Relaxed surfaces of AgSi2AlAs4 (I-4)

Miller indices refer to the conventional cell with roughly a = 5.7 Å, c = 11.0 Å. A slab's termination, or an adsorbate's site, needn't be the most stable one. Unless it was free, the lattice is the bulk crystal's, which may come from another functional.

A (103) slab (8 Ag, 8 Al, 32 As and 16 Si atoms), relaxed in r2SCAN with the first 22 atoms held:
64
Lattice="10.5477 0 0 3.0731 10.9642 0 0 0 26.7261" pbc="T T F"
As 4.151 0.344 11.493
As 5.688 5.826 11.493
Ag 7.266 3.876 11.822
Ag 8.803 9.358 11.822
As 9.579 4.83 12.201
As 11.116 10.312 12.201
Al 11.004 2.829 12.593
Al 12.54 8.311 12.593
As 2.792 3.623 12.905
As 4.329 9.105 12.905
Si 4.193 1.781 13.363
Si 5.73 7.263 13.363
As 6.396 2.518 13.772
As 7.933 8 13.772
Si 7.931 0.734 14.133
Si 9.467 6.216 14.133
As 10.089 1.636 14.575
As 11.626 7.118 14.575
Ag 2.657 5.168 14.904
Ag 4.193 10.65 14.904
As 3.433 0.64 15.282
As 4.97 6.122 15.282
As 5.041 0.09 7.631
Si 2.727 0.169 7.894
As 6.067 5.046 7.955
As 11.569 10.156 8.305
As 10.134 4.396 8.418
Ag 1.515 2.319 8.526
As 3.989 3.904 8.908
Ag 2.714 8.464 9.034
Si 9.414 9.594 8.981
Si 7.91 4.015 9.06
As 5.144 9.168 9.068
Al 4.889 1.684 9.528
Al 6.38 7.027 9.471
As 8.786 7.565 9.797
As 7.264 2.078 9.996
Si 10.396 5.832 10.241
Si 8.865 0.395 10.267
As 0.496 1.275 10.649
As 2.011 6.693 10.655
Si 3.559 4.914 11.037
Si 5.044 10.407 11.088
Al 6.359 4.131 15.693
Al 7.994 9.608 15.688
As 8.675 4.922 16.024
As 10.31 10.4 16.026
Si 9.914 2.952 16.531
Si 11.684 8.464 16.547
As 1.608 3.708 16.74
As 3.402 9.14 16.824
Si 3.339 2.19 17.149
Si 4.997 7.417 17.242
Ag 9.057 6.741 17.74
As 5.314 3.392 17.814
As 7.147 8.456 17.762
Al 0.45 0.273 18.004
Al 2.162 5.703 17.959
Ag 6.661 0.887 18.122
As 9.2 1.842 18.436
As 11.271 7.523 18.624
Si 7.569 10.602 18.66
As 4.479 5.613 18.802
As 2.597 0.957 19.024

A (121) slab (5 Ag, 5 Al, 20 As and 10 Si atoms), relaxed in r2SCAN with the first 15 atoms held:
40
Lattice="6.8136 0 0 0.3224 10.5428 0 0 0 26.5175" pbc="T T F"
As 4.746 5.386 10.975
Ag 2.379 4.539 11.256
As 3.678 9.074 11.448
Al 1.351 8.31 11.876
As 2.245 2.18 12.161
Si 6.814 1.537 12.496
As 1.224 6.056 12.92
Si 5.785 5.308 13.116
As 0.311 9.925 13.456
Ag 4.757 9.078 13.736
As 5.735 3.07 13.928
Al 3.407 2.306 14.357
As 4.623 6.719 14.642
Si 2.379 6.076 14.977
As 3.28 0.052 15.401
As 4.011 4.469 7.559
As 0.504 4.545 7.652
As 3.462 6.853 8.041
As 2.535 1.205 8.455
Si 2.276 3.517 8.843
Ag 0.756 10.492 9.122
Si 1.533 6.01 9.229
Al 5.653 3.841 9.325
As 0.246 8.039 9.672
Si 4.771 7.481 9.993
As 5.642 1.515 10.397
Si 3.368 0.773 10.57
Si 1.36 9.791 15.492
As 2.296 3.905 15.947
Ag 6.493 3.461 16.396
As 1.175 7.581 16.395
As 0.026 0.846 16.865
Al 5.604 6.883 16.936
Si 4.73 0.015 17.462
Si 4.079 3.614 17.507
Al 2.1 0.276 18.022
Ag 2.795 8.208 18.174
As 5.685 4.911 18.41
As 5.171 8.617 18.708
As 3.862 1.706 18.933

A (211) slab (5 Ag, 5 Al, 20 As and 10 Si atoms), relaxed in r2SCAN with the first 14 atoms held:
40
Lattice="6.8136 0 0 -0.3224 10.5428 0 0 0 26.3986" pbc="T T F"
As 5.514 3.077 11.157
Si 6.491 9.006 11.541
As 4.247 9.697 11.757
Si 5.463 5.235 12.161
As 3.211 5.903 12.55
Ag 4.435 1.465 12.781
As 2.067 2.263 13.18
Al 3.084 8.237 13.401
As 0.757 9.081 13.637
Si 2.056 4.466 14.021
As 6.625 5.158 14.238
Si 1.028 0.696 14.642
As 5.59 1.364 15.03
Ag 6.491 7.468 15.262
As 5.506 4.603 7.592
Si 1.13 4.878 7.688
As 4.132 0.932 7.995
As 3.019 7.918 8.25
Ag 6.424 0.158 8.393
Al 4.826 6.547 8.924
Si 4.43 3.049 9.025
As 2.143 3.591 9.356
Si 3.233 9.811 9.589
Ag 2.231 6.123 10.037
As 0.961 10.418 10.168
As 6.56 6.787 10.721
Al 0.988 2.207 10.954
As 4.133 8.312 15.496
Al 5.571 3.684 15.956
As 3.205 4.487 16.128
Si 4.059 10.391 16.531
As 2.12 0.693 16.752
Si 3.265 6.721 16.942
Al 0.202 9.424 17.177
Ag 1.493 3.16 17.453
As 1.193 7.355 17.812
Si 6.23 5.984 18.048
As 6.042 3.771 18.379
As 5.06 9.747 18.619
As 4.491 7.296 18.937
